Relaxed surfaces of LuReN3 (Pnma)

Miller indices refer to the conventional cell with roughly a = 5.5 Å, b = 7.6 Å, c = 5.3 Å. A slab's termination, or an adsorbate's site, needn't be the most stable one. Unless it was free, the lattice is the bulk crystal's, which may come from another functional.

A (110) slab (12 Lu, 36 N and 12 Re atoms), relaxed in r2SCAN:
60
Lattice="5.2721 0 0 0 9.4236 0 0 0 28.9198" pbc="T T F"
N 4.602 0.931 7.493
N 2.253 4.112 7.545
N 1.84 9.189 7.876
Lu 2.78 1.853 8.09
Re 0.36 0.224 8.734
Re 2.766 4.773 9.075
N 4.089 6.053 9.204
Lu 2.666 7.863 9.565
N 1.013 1.611 9.817
N 3.343 3.225 9.857
N 0.419 8.154 9.978
N 3.52 0.47 10.069
N 1.471 5.462 10.229
Lu 0.182 3.525 10.44
Re 5.047 6.548 11.057
Re 2.705 1.715 11.191
N 3.518 7.507 11.684
Lu 5.069 9.414 11.871
N 4.683 4.928 12.085
N 1.587 3.109 12.223
N 1.992 0.397 12.347
N 4.212 2.131 12.257
Lu 2.448 5.237 12.483
N 0.896 7.22 12.546
Re 5.147 3.53 13.37
Re 2.367 8.151 13.353
N 4.172 9.18 13.985
Lu 2.558 1.71 14.172
N 3.054 6.569 14.254
N 0.939 4.776 14.449
N 3.575 3.832 14.471
N 0.418 2.039 14.666
Lu 5.194 6.898 14.747
N 1.536 8.851 14.935
Re 2.511 5.078 15.549
Re 5.003 0.457 15.567
N 3.532 1.388 16.373
Lu 5.084 3.371 16.437
N 4.628 8.211 16.573
N 4.223 5.499 16.697
N 1.576 6.477 16.663
N 2.047 3.68 16.835
Lu 2.433 8.617 17.048
N 0.882 1.101 17.235
Re 0.069 6.893 17.729
Re 2.411 2.06 17.863
Lu 2.818 5.083 18.48
N 4.107 3.146 18.691
N 3.055 0.454 18.942
N 0.884 8.138 18.851
N 0.707 5.383 19.063
N 3.649 6.997 19.103
Lu 0.03 0.745 19.355
N 1.453 2.555 19.716
Re 0.13 3.835 19.844
Re 2.996 8.384 20.186
Lu 0.144 6.755 20.83
N 4.477 8.843 21.043
N 4.889 4.496 21.375
N 1.966 7.677 21.427

A (001) slab (8 Lu, 24 N and 8 Re atoms), relaxed in r2SCAN:
40
Lattice="5.5583 0 0 0 7.6098 0 0 0 25.1901" pbc="T T F"
N 3.795 3.991 7.698
N 3.795 7.424 7.698
N 0.204 1.902 8.035
Lu 2.452 1.902 8.326
Re 5.268 0.072 8.619
Re 5.268 3.733 8.619
Lu 2.458 5.707 8.685
N 0.209 5.707 8.806
N 1.76 0.324 9.619
N 1.76 3.481 9.619
N 4.581 0.331 10.3
N 4.581 3.474 10.3
N 3.07 5.707 10.719
Lu 5.286 5.707 11.121
Lu 0.481 1.902 11.161
Re 2.777 3.825 11.353
Re 2.777 7.59 11.353
N 2.731 1.902 11.741
N 1.159 4.161 12.3
N 1.159 7.254 12.3
N 3.938 4.161 12.89
N 3.938 7.254 12.89
N 5.511 1.902 13.449
Re 5.556 3.825 13.837
Re 5.556 7.59 13.837
Lu 3.26 1.902 14.029
Lu 2.507 5.707 14.069
N 0.29 5.707 14.471
N 1.802 0.331 14.89
N 1.802 3.474 14.89
N 4.539 0.324 15.571
N 4.539 3.481 15.571
N 2.988 5.707 16.384
Lu 5.237 5.707 16.505
Re 2.489 0.072 16.571
Re 2.489 3.733 16.571
Lu 5.231 1.902 16.864
N 2.983 1.902 17.155
N 1.016 3.991 17.492
N 1.016 7.424 17.492

A (121) slab (16 Lu, 48 N and 16 Re atoms), relaxed in r2SCAN:
80
Lattice="7.6609 0 0 -0.4047 10.7905 0 0 0 25.6451" pbc="T T F"
N 7.075 9.205 7.644
N 3.747 1.618 7.776
N 7.368 3.705 7.818
N 3.835 7.016 7.886
N 1.999 5.132 8.197
Lu 1.942 2.742 8.515
Lu 5.544 2.802 8.708
N 1.767 10.271 8.731
N 5.984 0.534 8.784
Re 0.276 5.111 8.786
Re -0.37 10.502 8.786
Re 3.89 0.193 8.888
Lu 5.825 7.801 8.949
Re 3.842 5.579 8.971
Lu 2.089 8.033 9.047
N 5.685 5.353 9.153
N 0.191 6.97 9.572
N 4.168 9.18 9.742
N 3.503 3.681 9.774
N 0.709 1.502 9.866
N 0.521 4.309 10.423
N 7.152 9.638 10.414
N 3.74 0.969 10.531
N 3.296 6.47 10.451
N 5.947 2.684 10.881
Lu 5.827 0.228 11.203
Lu 1.83 0.057 11.305
N 5.684 7.427 11.379
N 1.9 8.549 11.414
Re 0.228 2.555 11.492
Lu 6.215 5.184 11.483
Re -0.036 7.935 11.517
Re 3.885 8.203 11.487
Re 4.07 2.776 11.564
Lu 2.165 5.062 11.781
N 2.124 2.664 12.02
N 0.426 6.341 12.465
N 7.595 0.982 12.566
N 4.32 4.361 12.588
N 4.267 9.637 12.63
N 7.427 3.751 13.015
N 4.504 1.616 13.079
N -0.287 9.028 13.057
N 3.606 7.047 13.18
N 1.908 10.724 13.625
Lu 1.868 8.326 13.864
Re 4.069 5.453 14.128
Re -0.037 10.612 14.081
Re 4.21 0.043 14.153
N 2.133 4.839 14.231
Re 0.148 5.186 14.158
Lu 5.479 8.204 14.162
Lu 2.608 2.54 14.34
N 6.009 5.962 14.266
Lu 6.272 2.369 14.442
N 5.746 10.704 14.764
N 0.698 1.629 15.115
N 4.541 3.75 15.231
N 0.737 6.918 15.194
N 3.512 9.079 15.222
N 3.729 1.095 15.779
N -0.135 4.208 15.903
N 0.53 9.707 15.871
N 3.841 6.418 16.073
N 6.009 8.035 16.492
Lu 1.944 5.355 16.598
Lu 5.869 5.587 16.696
Re 0.191 7.81 16.674
Re 0.547 2.405 16.757
N 6.115 2.063 16.861
Re 4.403 2.886 16.859
N 2.266 3.117 16.914
Re 3.756 8.277 16.859
Lu 6.15 10.586 16.937
Lu 2.091 10.646 17.13
N 2.034 8.256 17.448
N 0.198 6.372 17.759
N 4.326 9.684 17.827
N 0.691 0.979 17.869
N 4.618 4.183 18.001

A (100) slab (8 Lu, 24 N and 8 Re atoms), relaxed in r2SCAN:
40
Lattice="5.2721 0 0 0 7.6098 0 0 0 25.7855" pbc="T T F"
N 1.64 3.987 7.733
N 1.64 7.428 7.733
N 4.774 5.707 8.422
Lu 2.534 1.902 8.464
N 0.335 1.902 8.783
Re 0.204 3.93 8.782
Re 0.204 7.484 8.782
Lu 2.692 5.707 9.063
N 3.604 0.356 9.737
N 3.604 3.449 9.737
N 0.97 4.248 10.417
N 0.97 7.167 10.417
Lu 5.094 1.902 11.021
N 3.136 5.707 11.351
N 2.087 1.902 11.548
Re 2.709 3.823 11.52
Re 2.709 7.592 11.52
Lu 0.036 5.707 11.975
N 4.251 0.372 12.621
N 4.251 3.433 12.621
N 1.615 4.177 13.164
N 1.615 7.238 13.164
Lu 2.672 1.902 13.81
N 4.723 5.707 14.238
Re 0.073 0.018 14.266
Re 0.073 3.787 14.266
N 0.5 1.902 14.435
Lu 2.458 5.707 14.764
N 3.606 0.443 15.368
N 3.606 3.362 15.368
N 0.968 4.161 16.048
N 0.968 7.254 16.048
Lu 0.056 1.902 16.722
Re 2.84 0.125 17.003
Re 2.84 3.679 17.003
N 2.971 5.707 17.003
Lu 5.17 5.707 17.321
N 2.138 1.902 17.364
N 4.276 0.182 18.052
N 4.276 3.623 18.052

A (120) slab (16 Lu, 48 N and 16 Re atoms), relaxed in r2SCAN:
80
Lattice="5.2721 0 0 0 13.4718 0 0 0 27.497" pbc="T T F"
N 2.114 5.923 7.175
N 2.964 12.47 7.233
N 4.688 3.352 7.986
Lu 2.724 10.432 8.012
N 3.895 8.373 8.172
Lu 2.573 3.953 8.314
Re 2.681 6.994 8.442
Re 2.754 0.24 8.492
N 1.728 1.778 8.49
N 0.608 10.406 8.492
N 4.385 0.738 9.207
Re 0.002 2.611 9.424
N 1.328 7.801 9.407
N 3.299 5.717 9.575
Re 5.083 9.245 9.644
Lu 5.249 12.172 9.899
N 2.092 12.818 9.928
N 3.537 10.45 10.059
N 1.174 4.038 10.182
Lu 0.089 6.022 10.271
N 3.797 3.167 10.667
N 4.65 8.055 11.23
N 0.953 10.329 11.154
Lu 2.799 1.191 11.271
Re 2.591 4.63 11.418
N 0.597 1.462 11.455
Lu 2.372 8.437 11.467
Re 2.622 11.413 11.575
N 4.166 12.61 11.807
N 1.68 6.321 11.94
N 4.272 5.408 12.288
Lu 5.134 3.321 12.692
N 1.536 12.574 12.684
Re 0.047 0.363 12.884
N 2.133 3.696 12.918
N 3.113 10.253 12.919
Re 5.181 7.135 12.955
N 3.702 1.45 13.29
Lu 0.062 10.698 13.261
N 1.028 8.569 13.596
N 3.664 7.772 13.901
N 1.066 1.42 14.207
Lu 2.699 5.643 14.236
Re 2.545 9.206 14.542
Re 2.683 2.506 14.613
N 0.477 6.088 14.578
N 4.769 12.645 14.579
N 4.172 3.767 14.813
Lu 2.498 13.02 14.805
N 1.636 10.933 15.209
N 4.317 10.02 15.557
N 1.53 3.731 15.69
Re 5.258 4.928 15.922
N 3.233 1.407 16.042
Lu 5.008 7.904 16.03
Re 5.227 11.711 16.079
Lu 0.163 1.679 16.226
N 3.589 6.012 16.343
N 2.014 8.287 16.267
N 1.161 13.175 16.83
Lu 2.725 10.319 17.226
N 3.81 12.303 17.315
N 0.901 5.891 17.438
N 4.728 3.523 17.569
Lu 2.613 4.169 17.598
Re 2.447 7.096 17.853
N 0.663 10.624 17.922
Re 2.638 0.259 18.073
N 3.964 8.54 18.09
N 1.749 2.131 18.29
N 4.364 1.091 19.007
Re 0.118 2.63 19.005
N 3.244 5.935 19.005
Re 0.045 9.347 19.055
Lu 5.209 12.388 19.183
N 1.259 7.968 19.325
Lu 0.088 5.909 19.485
N 2.051 12.989 19.511
N 0.328 3.871 20.264
N 4.75 10.418 20.322

A (012) slab (20 Lu, 60 N and 20 Re atoms), relaxed in r2SCAN with the first 38 atoms held:
100
Lattice="5.5583 0 0 0 16.1069 0 0 0 28.1305" pbc="T T F"
N 1.675 8.369 11.793
N 1.104 1.03 12.04
N 0.133 10.694 12.049
Re 2.779 4.602 12.197
Re 0 12.656 12.197
N 5.426 14.618 12.345
N 4.454 8.174 12.354
N 3.883 0.836 12.602
Lu 0.381 6.425 12.747
Lu 3.161 14.428 12.893
N 1.104 3.91 13.038
N 2.647 6.235 13.294
N 1.675 12.679 13.286
Re 0 0.144 13.443
Re 2.779 8.198 13.443
N 3.883 3.716 13.599
N 2.912 10.16 13.591
N 4.454 12.485 13.847
Lu 2.398 1.967 13.992
Lu 5.177 9.97 14.138
N 1.675 15.559 14.283
N 0.133 1.777 14.54
N 1.104 8.221 14.531
Re 0 3.739 14.688
Re 2.779 11.793 14.688
N 5.426 5.701 14.836
N 4.454 15.365 14.845
N 3.883 8.026 15.092
Lu 0.381 13.616 15.238
Lu 3.161 5.512 15.383
N 1.104 11.101 15.529
N 1.675 3.763 15.777
N 2.647 13.426 15.785
Re 0 7.335 15.933
Re 2.779 15.388 15.933
N 2.912 1.243 16.081
N 3.883 10.907 16.09
N 4.454 3.568 16.338
N 4.927 1.423 7.144
N 2.7 8.544 7.878
Lu 3.471 16.077 8.074
N 2.992 11.832 8.234
N 1.729 14.543 8.226
Re 0.168 1.831 8.645
N 3.86 5.482 8.678
Re 2.578 10.055 8.733
N 1.959 1.4 8.844
N 4.4 14.138 8.877
Lu 2.457 3.83 9.211
N 0.158 3.554 9.324
Lu 5.072 11.856 9.346
Re 2.655 13.511 9.297
N 0.997 10.104 9.61
Re 5.314 5.549 9.736
N 4.66 0.886 9.821
Lu 2.991 7.322 9.848
N 5.396 7.4 9.926
N 3.766 9.812 10.111
Lu 0.342 15.112 10.247
N 1.167 12.872 10.475
N 1.755 5.483 10.624
N 2.63 15.217 10.657
N 2.992 2.893 11.032
Re 2.747 0.945 11.108
Re 0.034 8.947 11.057
N 3.9 12.597 11.093
N 4.532 5.181 11.388
Lu 5.191 2.817 11.649
Lu 2.395 10.995 11.613
Lu 5.174 0.942 16.518
Lu 2.412 9.12 16.481
N 1.753 6.756 16.742
Re 5.526 10.992 17.022
N 1.121 15.447 17.037
Re 2.813 2.99 17.074
N 0.213 9.044 17.099
N 4.534 6.454 17.506
N 5.409 12.827 17.473
N 3.946 15.172 17.656
Lu 3.121 12.931 17.883
N 0.987 2.125 18.019
N 2.616 4.537 18.204
Lu 0.212 4.615 18.283
N 1.881 11.051 18.309
Re 2.535 6.388 18.395
N 3.776 1.833 18.52
Lu 2.293 0.081 18.784
N 2.937 8.383 18.806
Re 5.434 14.533 18.834
Lu 5.236 8.107 18.92
N 4.738 10.537 19.286
N 1.621 13.905 19.254
Re 5.358 1.882 19.398
N 1.081 6.455 19.452
Re 2.947 10.106 19.486
N 0.213 0.105 19.896
N 4.508 13.501 19.905
Lu 0.692 11.967 20.056
N 5.479 3.393 20.252
N 2.148 10.514 20.986
